Relaxed structures from a DFT study of interstitial H in amorphous In-Ga oxide (In:Ga = 1:1)

They can include metastable forms and reference structures, such as a clean host or a free molecule. Learned potentials proposed many of the starting structures, and made any amorphous part.

A periodic cell (Ga36HIn36O108, charge +1), relaxed in HSE06:
181
Lattice="13.1634 0 0 0 13.1634 0 0 0 13.1634" pbc="T T T"
In 8.653 6.792 0.174
O 11.755 3.149 0.395
O 11.813 10.757 0.375
In 0.684 10.105 0.477
Ga 8.532 12.189 0.509
Ga 2.102 0.449 0.614
O 7.479 5.156 0.627
O 2.576 9.175 0.673
O 6.693 12.61 0.764
O 10.296 5.536 0.894
O 10.331 8.134 0.886
O 10.148 0.096 1.052
O 1.476 12.007 1.078
O 3.848 0.765 1.221
O 1.11 1.877 1.24
O 6.127 2.68 1.206
O 9.306 2.819 1.413
Ga 5.513 5.434 1.472
In 2.757 7.318 1.682
Ga 5.921 8.586 1.69
In 4.851 12.026 1.682
Ga 4.399 2.458 1.751
O 3.948 4.276 1.773
Ga 10.814 3.818 1.942
O 4.817 7.141 1.894
O 7.601 7.758 1.906
O 9.108 11.106 1.887
Ga 11.102 6.761 2.163
In 11.231 11.602 2.259
Ga 9.723 1.119 2.524
In 9.067 9.222 2.515
O 5.629 10.207 2.528
O 1.777 5.725 2.596
O 0.322 10.172 2.629
In 7.604 3.353 2.708
O 7.966 1.252 2.912
O 11.816 5.111 2.863
O 12.797 12.769 2.919
O 6.557 5.204 3.027
Ga 1.252 11.826 2.979
In 0.144 1.613 3.087
O 11.188 2.254 3.095
O 3.175 11.496 3.087
Ga 2.695 4.174 3.207
O 12.624 7.467 3.242
O 9.744 7.367 3.398
O 3.855 2.368 3.51
Ga 8 6.316 3.489
Ga 0.245 5.688 3.574
O 2.45 8.364 3.552
O 0.994 3.482 3.746
O 9.117 4.764 3.746
O 10.673 10.101 3.846
O 5.488 12.674 3.823
Ga 0.653 8.882 3.901
O 10.229 12.978 3.919
O 7.671 9.539 4.131
Ga 3.22 9.976 4.113
Ga 6.282 10.85 4.225
O 1.733 0.239 4.277
In 3.748 0.436 4.496
O 6.576 2.802 4.6
In 7.16 0.698 4.695
O 3.569 4.645 4.756
In 10.951 8.274 4.977
O 1.597 10.352 4.996
In 10.828 1.489 5.136
Ga 4.859 3.344 5.07
O 12.825 1.527 5.242
O 7.532 7.048 5.184
O 4.756 9.964 5.155
In 9.58 11.412 5.195
O 7.557 11.859 5.219
Ga 9.936 4.947 5.443
O 0.773 5.597 5.398
O 8.933 1.755 5.709
O 12.917 8.566 5.662
Ga 7.998 8.761 5.744
In 0.342 3.478 5.819
O 11.176 3.601 5.939
O 11.015 6.409 5.915
O 4.403 1.781 5.978
Ga 1.061 0.422 6.054
O 4.752 6.946 6.221
In 2.95 5.854 6.29
O 9.63 9.422 6.28
O 5.69 4.41 6.534
O 8.415 4.918 6.515
Ga 6.743 5.977 6.487
Ga 4.966 8.692 6.501
In 0.323 10.318 6.64
In 7.434 3.113 6.744
O 13.073 12.308 6.668
O 6.98 0.977 6.824
O 1.496 2.069 6.898
O 10.128 12.732 6.904
O 2.839 12.808 6.871
In 12.88 6.568 6.997
O 6.723 9.104 7.004
Ga 8.888 0.847 7.477
O 1.752 7.024 7.624
In 3.366 1.603 7.72
O 3.102 4.423 7.848
O 13.087 4.389 7.793
O 4.098 9.286 8.033
O 5.607 11.572 8.031
In 11.176 3.425 8.08
H 2.129 9.18 8.114
In 3.478 11.318 8.136
Ga 6.295 0.077 8.241
O 9.238 2.57 8.197
O 6.555 6.353 8.3
O 1.605 9.976 8.319
O 12.057 10.307 8.29
In 11.776 12.567 8.29
Ga 6.707 10.177 8.526
In 5.021 4.933 8.642
O 11.766 1.524 8.699
O 6.763 3.424 8.849
O 12.232 7.471 8.759
O 7.935 0.315 9.047
O 5.052 1.173 8.954
O 9.421 7.819 9.043
In 10.17 9.767 9.021
In 1.382 3.651 9.126
O 10.38 4.947 9.245
O 8.321 10.599 9.167
Ga 2.157 6.663 9.38
O 2.488 1.966 9.557
Ga 10.787 6.698 9.572
O 4.01 6.725 9.651
Ga 4.468 8.481 9.722
O 0.248 12.907 9.719
In 8.639 3.716 9.888
In 7.647 7.175 9.88
O 6.285 8.88 9.853
In 0.036 9.256 9.851
O 10.534 11.893 9.928
O 3.275 12.136 10.041
Ga 5.76 2.445 10.116
Ga 12.58 1.303 10.355
O 4.549 3.818 10.382
O 1.857 5.19 10.405
O 1.223 7.751 10.554
In 8.509 12.282 10.574
O 0.11 2.909 10.79
Ga 1.582 12.248 10.778
O 7.801 5.371 10.891
O 3.645 9.513 10.897
O 11.335 9.454 10.943
O 6.319 11.613 10.85
Ga 3.141 1.823 11.247
Ga 4.688 12.295 11.291
O 9.981 3.288 11.421
O 0.604 10.803 11.41
O 6.971 2.828 11.524
O 10.837 6.763 11.463
O 4.876 1.04 11.559
In 11.661 11.605 11.682
O 11.706 0.556 11.794
In 3.445 4.989 11.826
O 8.049 8.006 11.807
In 7.039 9.817 11.782
O 2.003 0.484 11.932
O 8.497 0.528 12.235
Ga 6.786 4.561 12.203
In 11.157 4.801 12.188
Ga 0.88 6.811 12.16
O 8.724 10.985 12.233
O 2.698 3.129 12.451
O 13.146 5.247 12.539
Ga 11.295 8.359 12.455
O 5.225 5.339 12.741
Ga 3.856 9.69 12.661
In 10.241 1.722 12.768
In 0.615 3.246 12.851
O 2.506 6.493 12.922
O 4.104 11.536 12.875
In 6.638 1.272 12.95
O 13.052 8.162 12.998
O 5.598 9.132 13.111

A periodic cell (Ga36HIn36O108, charge +1), relaxed in r2SCAN:
181
Lattice="13.1634 0 0 0 13.1634 0 0 0 13.1634" pbc="T T T"
In 8.687 6.742 0.141
O 11.763 3.154 0.414
O 11.786 10.71 0.354
In 0.703 10.122 0.486
Ga 8.518 12.181 0.503
Ga 2.109 0.446 0.621
O 7.509 5.106 0.66
O 2.602 9.192 0.705
O 6.662 12.569 0.709
O 10.317 5.516 0.882
O 10.34 8.13 0.874
O 10.156 0.069 1.048
O 1.443 12.031 1.121
O 3.869 0.755 1.193
O 6.107 2.707 1.192
O 1.136 1.886 1.25
O 9.297 2.797 1.389
Ga 5.491 5.415 1.485
In 2.745 7.321 1.693
Ga 5.927 8.564 1.686
In 4.847 12.017 1.72
Ga 4.383 2.441 1.757
O 3.927 4.262 1.766
O 4.811 7.129 1.899
O 7.603 7.717 1.879
O 9.077 11.092 1.87
Ga 10.792 3.82 1.955
Ga 11.118 6.756 2.146
In 11.229 11.575 2.249
Ga 9.71 1.095 2.522
In 9.084 9.19 2.472
O 5.625 10.174 2.536
O 1.756 5.712 2.568
O 0.31 10.168 2.632
In 7.598 3.34 2.685
O 7.929 1.199 2.842
O 11.805 5.106 2.881
O 6.527 5.186 3.041
Ga 1.236 11.828 3.033
O 12.761 12.757 2.958
In 0.129 1.605 3.076
O 11.16 2.242 3.097
O 3.185 11.505 3.099
Ga 2.67 4.157 3.188
O 12.619 7.473 3.254
Ga 7.998 6.295 3.434
O 9.748 7.34 3.386
O 3.86 2.324 3.519
Ga 0.24 5.684 3.575
O 2.457 8.349 3.577
O 0.977 3.479 3.73
O 9.124 4.732 3.694
O 10.676 10.079 3.82
O 5.511 12.641 3.825
Ga 0.661 8.892 3.919
O 10.182 12.954 3.916
O 7.707 9.538 4.098
Ga 3.234 9.971 4.105
Ga 6.3 10.821 4.23
O 1.728 0.249 4.254
In 3.753 0.368 4.573
O 6.59 2.78 4.574
In 7.177 0.67 4.673
O 3.574 4.628 4.722
Ga 4.86 3.316 5.029
In 10.999 8.265 4.955
O 1.603 10.398 4.958
O 7.518 7.021 5.126
In 10.823 1.444 5.151
O 12.82 1.522 5.231
O 4.766 9.954 5.159
In 9.577 11.373 5.198
O 7.539 11.823 5.286
Ga 9.933 4.942 5.405
O 0.779 5.587 5.386
O 8.912 1.752 5.684
O 12.966 8.56 5.68
Ga 8.045 8.703 5.679
In 0.32 3.473 5.81
O 11.159 3.588 5.917
O 11.017 6.396 5.898
Ga 1.062 0.412 6.035
O 4.45 1.774 5.991
O 4.773 6.894 6.189
In 2.948 5.794 6.284
O 9.643 9.395 6.279
Ga 6.711 5.971 6.445
O 5.684 4.387 6.508
O 8.413 4.927 6.487
Ga 4.951 8.646 6.468
O 13.069 12.295 6.602
In 7.432 3.112 6.718
In 0.451 10.298 6.715
O 6.975 0.95 6.813
O 2.909 12.799 6.819
O 1.486 2.054 6.887
O 6.746 9.042 6.922
O 10.121 12.744 6.891
In 12.89 6.583 6.988
Ga 8.874 0.841 7.473
O 1.768 6.939 7.612
In 3.365 1.649 7.718
O 3.127 4.299 7.82
O 13.069 4.397 7.781
O 4.189 9.265 8.019
In 11.155 3.446 8.064
Ga 6.267 0.082 8.218
O 9.212 2.572 8.178
O 12.012 10.322 8.23
In 3.373 11.231 8.163
In 11.807 12.557 8.244
O 6.545 6.344 8.279
O 5.63 11.527 8.291
Ga 6.777 10.06 8.42
O 1.553 10.231 8.459
In 5.017 4.9 8.635
O 11.742 1.534 8.679
O 6.745 3.425 8.85
O 12.261 7.49 8.758
O 5.035 1.164 8.97
O 9.426 7.808 9.017
In 10.187 9.755 9.018
O 7.905 0.325 9.065
In 1.358 3.663 9.121
O 8.3 10.592 9.214
O 10.377 4.962 9.267
Ga 2.142 6.716 9.384
O 2.426 1.942 9.558
Ga 10.818 6.719 9.575
O 4.014 6.699 9.68
Ga 4.47 8.469 9.695
O 0.202 12.931 9.739
In 0.139 9.344 9.788
In 8.634 3.697 9.896
In 7.662 7.128 9.86
O 6.311 8.873 9.851
O 10.566 11.909 9.914
H 5.931 11.537 9.962
O 3.273 12.188 10.042
Ga 5.766 2.426 10.127
Ga 12.538 1.342 10.348
O 4.509 3.764 10.391
O 1.845 5.214 10.387
O 1.243 7.793 10.579
In 8.617 12.328 10.561
Ga 1.571 12.28 10.738
O 0.069 2.95 10.802
O 7.819 5.353 10.927
O 3.703 9.547 10.878
O 11.39 9.476 10.918
O 6.158 11.685 10.912
Ga 3.127 1.916 11.235
O 10.006 3.262 11.402
Ga 4.485 12.424 11.43
O 6.998 2.813 11.519
O 10.854 6.787 11.469
O 0.645 10.843 11.464
O 4.859 1.106 11.598
In 11.727 11.618 11.666
O 11.71 0.57 11.807
In 3.457 5.043 11.795
O 8.094 7.972 11.783
In 7.059 9.751 11.761
O 2.07 0.488 11.934
In 11.187 4.795 12.149
O 8.503 0.522 12.237
Ga 6.799 4.532 12.237
Ga 0.886 6.838 12.165
O 8.659 10.992 12.193
O 2.69 3.189 12.465
Ga 11.33 8.408 12.455
O 13.16 5.277 12.569
O 5.244 5.345 12.746
Ga 3.858 9.666 12.654
In 10.253 1.726 12.793
In 0.621 3.272 12.879
O 2.532 6.54 12.906
O 4.043 11.517 12.94
In 6.647 1.278 12.976
O 13.071 8.169 13.043
O 5.609 9.123 13.1

A periodic cell (Ga36HIn36O108, charge +1), relaxed in HSE06:
181
Lattice="13.1634 0 0 0 13.1634 0 0 0 13.1634" pbc="T T T"
In 8.665 6.778 0.163
O 11.739 3.166 0.397
O 11.824 10.774 0.383
In 0.699 10.115 0.503
Ga 8.491 12.198 0.508
Ga 2.099 0.461 0.613
O 7.477 5.154 0.61
O 2.588 9.171 0.668
O 6.655 12.624 0.742
O 10.292 5.537 0.882
O 10.345 8.135 0.862
O 10.127 0.096 1.045
O 1.478 12.025 1.1
O 3.848 0.768 1.215
O 1.093 1.882 1.215
O 6.122 2.691 1.23
O 9.288 2.816 1.409
Ga 5.504 5.41 1.471
In 2.758 7.32 1.685
Ga 5.928 8.575 1.678
In 4.835 12.034 1.723
Ga 4.406 2.432 1.806
O 3.942 4.245 1.805
O 9.091 11.099 1.848
Ga 10.788 3.837 1.945
O 4.822 7.128 1.878
O 7.61 7.746 1.872
Ga 11.112 6.773 2.142
In 11.219 11.613 2.251
Ga 9.714 1.114 2.52
In 9.083 9.215 2.48
O 5.625 10.195 2.508
O 1.768 5.73 2.597
In 7.598 3.334 2.726
O 0.351 10.184 2.656
O 11.828 5.126 2.835
O 7.954 1.227 2.9
O 12.782 12.78 2.909
O 6.563 5.189 3.014
Ga 1.253 11.847 2.993
In 0.13 1.617 3.064
O 11.172 2.263 3.083
O 3.184 11.497 3.107
Ga 2.675 4.181 3.208
O 12.616 7.494 3.255
Ga 8.014 6.3 3.446
O 9.748 7.361 3.376
O 2.463 8.357 3.548
O 3.888 2.3 3.559
Ga 0.234 5.724 3.574
O 1.007 3.45 3.733
O 9.136 4.746 3.713
O 10.673 10.103 3.803
O 5.499 12.646 3.841
Ga 0.68 8.905 3.942
O 10.217 12.977 3.917
O 7.667 9.511 4.068
Ga 3.236 9.967 4.113
Ga 6.298 10.822 4.206
O 1.732 0.218 4.267
In 3.75 0.367 4.588
O 6.585 2.774 4.613
In 7.171 0.664 4.692
O 3.562 4.606 4.759
In 10.996 8.282 4.946
O 1.641 10.327 5.028
In 10.82 1.504 5.12
Ga 4.846 3.292 5.074
O 7.532 7.011 5.138
O 4.784 9.939 5.135
O 12.812 1.525 5.223
In 9.605 11.397 5.201
O 7.569 11.818 5.225
Ga 9.933 4.954 5.426
O 0.762 5.573 5.378
O 8.927 1.73 5.708
O 12.944 8.57 5.682
Ga 8.033 8.713 5.656
In 0.358 3.459 5.806
O 11.16 3.597 5.92
O 11.018 6.41 5.886
Ga 1.032 0.396 6.021
O 4.438 1.746 6.026
O 4.773 6.906 6.183
O 9.634 9.399 6.218
In 2.957 5.817 6.29
Ga 6.718 5.961 6.449
O 5.686 4.383 6.524
O 8.406 4.908 6.488
Ga 4.966 8.654 6.463
O 13.071 12.272 6.624
In 7.434 3.099 6.732
In 0.452 10.278 6.742
O 6.991 0.933 6.824
O 2.915 12.751 6.845
O 1.507 2.018 6.863
O 6.756 9.058 6.919
O 10.109 12.696 6.924
In 12.885 6.575 6.973
Ga 8.892 0.828 7.481
O 1.749 6.946 7.596
In 3.35 1.54 7.736
O 3.115 4.371 7.833
O 13.085 4.355 7.767
O 4.195 9.269 8.009
In 11.169 3.421 8.056
Ga 6.286 0.075 8.237
O 9.221 2.561 8.184
In 3.37 11.202 8.182
O 6.545 6.346 8.274
O 12.005 10.305 8.264
O 5.649 11.523 8.303
In 11.799 12.531 8.256
Ga 6.797 10.064 8.424
O 1.548 10.216 8.479
In 5.014 4.914 8.627
O 11.725 1.507 8.676
O 12.268 7.457 8.749
O 6.756 3.415 8.842
O 5.051 1.154 8.982
O 9.44 7.814 9.033
O 7.927 0.299 9.067
In 1.385 3.676 9.113
In 10.2 9.755 9.099
O 10.376 4.945 9.228
O 8.312 10.576 9.244
Ga 2.138 6.717 9.365
O 2.452 1.965 9.549
Ga 10.823 6.694 9.549
O 4.003 6.72 9.653
Ga 4.475 8.475 9.686
O 0.192 12.924 9.749
In 7.67 7.134 9.843
O 6.317 8.867 9.84
In 0.143 9.339 9.806
In 8.64 3.705 9.876
H 5.922 11.531 9.957
O 10.573 11.894 9.956
O 3.266 12.182 10.044
Ga 5.757 2.446 10.115
Ga 12.527 1.334 10.339
O 4.524 3.799 10.376
O 1.846 5.222 10.379
O 1.232 7.78 10.573
In 8.624 12.327 10.576
Ga 1.566 12.27 10.738
O 0.086 2.927 10.777
O 7.784 5.349 10.868
O 3.72 9.546 10.877
O 11.402 9.471 10.946
O 6.14 11.672 10.905
Ga 3.115 1.9 11.237
O 9.978 3.288 11.412
O 10.855 6.767 11.443
Ga 4.484 12.423 11.427
O 6.967 2.824 11.521
O 0.639 10.842 11.466
O 4.842 1.104 11.605
In 7.05 9.739 11.748
In 11.75 11.635 11.689
O 11.685 0.584 11.8
In 3.435 5.029 11.791
O 8.085 7.964 11.774
O 2.068 0.476 11.928
O 8.486 0.534 12.234
Ga 6.778 4.56 12.195
In 11.157 4.805 12.171
Ga 0.881 6.828 12.16
O 8.605 11.006 12.203
O 2.659 3.187 12.437
Ga 11.331 8.356 12.436
O 13.14 5.267 12.535
O 5.208 5.309 12.744
Ga 3.862 9.675 12.65
In 10.231 1.74 12.784
In 0.594 3.268 12.846
O 2.507 6.505 12.922
O 4.064 11.519 12.943
In 6.633 1.303 12.968
O 13.066 8.162 13.037
O 5.61 9.122 13.09

A periodic cell (Ga36HIn36O108, charge +1), relaxed in r2SCAN:
181
Lattice="13.1634 0 0 0 13.1634 0 0 0 13.1634" pbc="T T T"
In 8.633 6.787 0.184
H 1.744 5.72 0.308
O 11.773 10.71 0.287
O 11.744 3.1 0.429
In 0.818 10.141 0.458
Ga 8.545 12.18 0.508
Ga 2.157 0.43 0.618
O 7.396 5.167 0.638
O 2.693 9.185 0.707
O 10.29 5.573 0.82
O 6.703 12.584 0.761
O 10.307 8.197 0.916
O 10.159 0.08 1.061
O 1.481 12.026 1.132
O 3.905 0.763 1.188
O 6.113 2.716 1.194
O 1.174 1.858 1.275
O 9.278 2.834 1.398
Ga 5.5 5.431 1.459
Ga 4.389 2.462 1.747
O 3.933 4.284 1.747
Ga 5.926 8.587 1.698
In 4.87 12.018 1.7
In 2.758 7.393 1.77
O 4.808 7.144 1.879
O 7.591 7.737 1.918
O 9.109 11.094 1.895
Ga 10.794 3.801 1.958
Ga 11.107 6.778 2.129
In 11.22 11.577 2.273
Ga 9.708 1.099 2.538
O 1.77 5.728 2.537
In 9.047 9.209 2.546
O 0.291 10.165 2.573
O 5.624 10.188 2.558
In 7.588 3.353 2.705
O 11.788 5.117 2.832
O 7.936 1.222 2.867
O 12.766 12.748 2.934
In 0.128 1.602 3.082
O 11.158 2.242 3.107
O 6.522 5.21 3.051
O 3.193 11.518 3.103
Ga 1.233 11.818 3.06
Ga 2.68 4.157 3.181
O 12.62 7.462 3.229
O 9.744 7.342 3.394
O 3.823 2.359 3.5
Ga 0.238 5.663 3.536
Ga 7.99 6.306 3.485
O 2.43 8.385 3.63
O 0.955 3.518 3.701
O 9.113 4.744 3.715
O 5.501 12.659 3.832
Ga 0.61 8.907 3.889
O 10.678 10.083 3.854
O 10.195 12.955 3.924
O 1.713 0.274 4.245
O 7.672 9.546 4.16
Ga 3.212 10.01 4.15
Ga 6.276 10.846 4.265
In 3.739 0.389 4.547
O 6.567 2.796 4.573
In 7.163 0.69 4.687
O 3.576 4.657 4.713
O 1.534 10.484 4.901
Ga 4.85 3.338 5.035
In 10.961 8.264 4.987
In 10.817 1.436 5.177
O 12.822 1.536 5.224
O 7.534 7.049 5.176
O 4.743 9.966 5.198
In 9.572 11.388 5.222
O 7.543 11.851 5.281
Ga 9.923 4.939 5.423
O 0.791 5.598 5.352
O 12.953 8.591 5.649
O 8.902 1.775 5.688
In 0.31 3.492 5.799
Ga 8.007 8.747 5.769
O 11.157 3.588 5.915
O 11.022 6.389 5.893
Ga 1.063 0.429 6.047
O 4.414 1.791 5.97
O 4.795 6.917 6.204
In 2.977 5.808 6.293
O 9.638 9.409 6.31
O 5.673 4.398 6.518
O 8.402 4.928 6.5
Ga 6.702 5.988 6.467
Ga 4.973 8.669 6.529
O 13.043 12.329 6.61
In 7.422 3.117 6.73
In 0.415 10.332 6.699
O 6.948 0.977 6.819
O 2.854 12.817 6.809
O 1.475 2.088 6.898
In 12.923 6.601 6.93
O 10.122 12.788 6.869
O 6.738 9.078 7.032
Ga 8.843 0.848 7.479
O 1.793 6.951 7.604
In 3.361 1.639 7.715
O 3.129 4.309 7.828
O 13.069 4.42 7.766
O 5.554 11.539 8.034
In 11.16 3.446 8.062
O 4.157 9.231 8.073
In 3.377 11.234 8.146
Ga 6.243 0.043 8.212
O 9.228 2.559 8.202
O 11.997 10.356 8.246
In 11.775 12.574 8.25
O 6.543 6.341 8.305
O 1.543 10.246 8.425
In 5.026 4.887 8.64
O 12.313 7.565 8.649
Ga 6.66 10.156 8.562
O 11.817 1.547 8.66
O 5.034 1.173 8.943
O 6.757 3.43 8.86
O 7.885 0.298 9.038
In 1.355 3.639 9.085
O 9.537 7.776 9.127
In 10.184 9.757 9.051
O 10.365 4.978 9.216
O 8.292 10.531 9.234
Ga 2.091 6.723 9.388
Ga 10.977 6.686 9.547
O 2.41 1.916 9.561
Ga 4.461 8.427 9.739
O 3.959 6.654 9.759
In 7.707 7.158 9.849
In 0.143 9.368 9.771
O 0.15 12.864 9.838
In 8.643 3.73 9.893
O 6.288 8.822 9.891
O 10.508 11.961 9.897
O 3.313 12.177 10.037
Ga 5.783 2.402 10.122
Ga 12.55 1.353 10.351
O 4.503 3.734 10.37
O 1.742 5.215 10.374
O 1.189 7.789 10.603
In 8.504 12.283 10.574
O 0.045 2.978 10.796
Ga 1.632 12.283 10.765
O 7.828 5.385 10.937
O 3.64 9.482 10.906
O 6.332 11.599 10.851
O 11.408 9.528 10.952
Ga 3.166 1.875 11.227
O 11.565 6.644 11.318
Ga 4.71 12.309 11.285
O 10.01 3.275 11.396
O 6.981 2.842 11.53
O 0.7 10.841 11.491
O 4.9 1.056 11.553
In 11.784 11.711 11.563
In 3.409 5.05 11.693
O 11.726 0.624 11.835
O 8.181 8.005 11.781
In 7.109 9.793 11.753
O 2.015 0.531 11.941
Ga 0.362 6.825 11.982
O 8.486 0.528 12.239
Ga 6.731 4.575 12.191
In 11.235 4.75 12.173
O 8.776 10.976 12.241
O 2.697 3.187 12.425
Ga 3.938 9.703 12.649
O 5.16 5.395 12.687
Ga 11.358 8.941 12.74
In 10.206 1.729 12.787
O 0.057 5.188 12.803
In 0.617 3.144 12.867
O 4.106 11.551 12.873
In 6.632 1.273 12.974
O 2.276 6.404 13.017
O 13.043 8.241 13.116
O 5.667 9.126 13.105

A periodic cell (Ga36HIn36O108, charge +1), relaxed in HSE06:
181
Lattice="13.1634 0 0 0 13.1634 0 0 0 13.1634" pbc="T T T"
In 8.623 6.824 0.196
H 1.7 5.726 0.29
O 11.79 10.739 0.295
O 11.727 3.115 0.414
In 0.832 10.135 0.463
Ga 8.527 12.194 0.511
Ga 2.145 0.441 0.617
O 7.376 5.215 0.588
O 2.692 9.164 0.682
O 10.275 5.607 0.817
O 6.699 12.631 0.783
O 10.309 8.219 0.924
O 10.137 0.102 1.057
O 1.5 12.02 1.116
O 3.884 0.773 1.21
O 6.13 2.699 1.225
O 1.13 1.849 1.251
O 9.28 2.849 1.421
Ga 5.511 5.432 1.444
Ga 5.929 8.597 1.691
In 4.865 12.034 1.695
Ga 4.41 2.458 1.78
O 3.95 4.274 1.779
In 2.77 7.382 1.761
O 4.818 7.146 1.866
O 7.599 7.764 1.911
O 9.124 11.099 1.877
Ga 10.803 3.803 1.96
Ga 11.101 6.791 2.131
In 11.21 11.603 2.274
Ga 9.715 1.112 2.538
O 5.623 10.208 2.53
O 1.783 5.736 2.568
In 9.045 9.229 2.555
O 0.319 10.166 2.574
In 7.591 3.349 2.739
O 11.803 5.128 2.8
O 7.961 1.248 2.918
O 12.78 12.753 2.9
O 6.56 5.211 3.019
Ga 1.242 11.818 3.032
In 0.137 1.598 3.085
O 11.175 2.247 3.1
O 3.189 11.512 3.102
Ga 2.688 4.169 3.202
O 12.618 7.469 3.227
O 9.742 7.358 3.392
O 3.838 2.35 3.524
Ga 0.234 5.683 3.537
Ga 8.006 6.308 3.493
O 2.43 8.391 3.603
O 0.977 3.491 3.707
O 9.123 4.752 3.736
O 10.675 10.101 3.839
O 5.489 12.666 3.842
Ga 0.617 8.913 3.894
O 10.22 12.97 3.926
O 7.631 9.522 4.131
Ga 3.205 10.008 4.15
Ga 6.267 10.847 4.241
O 1.714 0.25 4.259
In 3.734 0.4 4.537
O 6.56 2.79 4.602
In 7.158 0.685 4.703
O 3.567 4.635 4.748
O 1.543 10.448 4.929
In 10.956 8.276 4.982
Ga 4.84 3.317 5.075
In 10.817 1.473 5.157
O 12.817 1.529 5.226
O 7.542 7.038 5.183
O 4.747 9.954 5.174
In 9.591 11.405 5.221
O 7.564 11.844 5.223
O 0.769 5.578 5.348
Ga 9.925 4.945 5.443
O 12.935 8.601 5.644
O 8.914 1.758 5.71
Ga 7.991 8.752 5.741
In 0.338 3.472 5.798
O 11.16 3.59 5.922
O 11.022 6.4 5.883
Ga 1.052 0.408 6.05
O 4.398 1.762 5.99
O 4.795 6.925 6.2
O 9.623 9.411 6.248
In 2.989 5.82 6.303
O 5.678 4.392 6.533
O 8.397 4.911 6.502
Ga 6.709 5.977 6.471
Ga 4.979 8.676 6.519
O 13.045 12.309 6.636
In 7.425 3.106 6.743
In 0.414 10.316 6.713
O 6.96 0.964 6.826
O 2.842 12.779 6.842
O 1.496 2.059 6.88
In 12.918 6.588 6.917
O 10.116 12.755 6.887
O 6.74 9.092 7.018
Ga 8.858 0.838 7.484
O 1.777 6.946 7.59
In 3.352 1.554 7.729
O 3.129 4.362 7.84
O 13.085 4.376 7.759
In 11.173 3.419 8.057
O 4.155 9.235 8.059
O 5.563 11.537 8.053
Ga 6.257 0.039 8.226
O 9.237 2.548 8.211
In 3.375 11.213 8.165
O 6.545 6.344 8.3
O 11.986 10.337 8.274
In 11.763 12.55 8.26
O 1.536 10.23 8.432
In 5.029 4.901 8.64
O 12.315 7.534 8.634
Ga 6.678 10.158 8.554
O 11.802 1.52 8.664
O 5.05 1.171 8.949
O 6.768 3.425 8.856
O 7.904 0.269 9.032
In 1.384 3.649 9.081
In 10.193 9.761 9.142
O 10.365 4.962 9.174
O 9.548 7.781 9.152
O 8.3 10.521 9.255
Ga 2.092 6.721 9.373
Ga 10.979 6.663 9.524
O 2.435 1.934 9.556
O 3.953 6.677 9.732
Ga 4.465 8.436 9.726
In 7.709 7.167 9.837
In 0.142 9.361 9.774
In 8.652 3.742 9.876
O 6.292 8.823 9.873
O 10.511 11.948 9.93
O 0.139 12.852 9.858
O 3.308 12.172 10.041
Ga 5.774 2.424 10.114
Ga 12.543 1.346 10.347
O 4.517 3.769 10.362
O 1.753 5.218 10.366
O 1.172 7.777 10.587
In 8.501 12.283 10.587
O 0.069 2.953 10.783
Ga 1.631 12.272 10.77
O 7.794 5.382 10.88
O 3.661 9.486 10.903
O 6.33 11.602 10.861
O 11.42 9.53 10.98
Ga 3.157 1.86 11.232
O 11.574 6.608 11.288
Ga 4.71 12.311 11.288
O 9.987 3.308 11.411
O 6.953 2.854 11.534
O 0.7 10.838 11.498
O 4.888 1.056 11.558
In 11.81 11.73 11.572
In 3.387 5.036 11.7
In 7.097 9.791 11.74
O 11.702 0.636 11.828
O 8.159 8.001 11.775
O 2.019 0.518 11.941
Ga 0.329 6.828 11.961
O 8.476 0.542 12.236
Ga 6.714 4.603 12.155
In 11.215 4.766 12.201
O 8.736 10.986 12.249
O 2.676 3.18 12.409
Ga 3.944 9.702 12.645
O 5.132 5.371 12.685
In 10.19 1.745 12.779
In 0.6 3.146 12.848
O 0.056 5.186 12.79
Ga 11.367 8.98 12.774
O 4.123 11.547 12.877
In 6.626 1.294 12.964
O 2.271 6.391 13.026
O 13.039 8.247 13.105
O 5.67 9.127 13.097
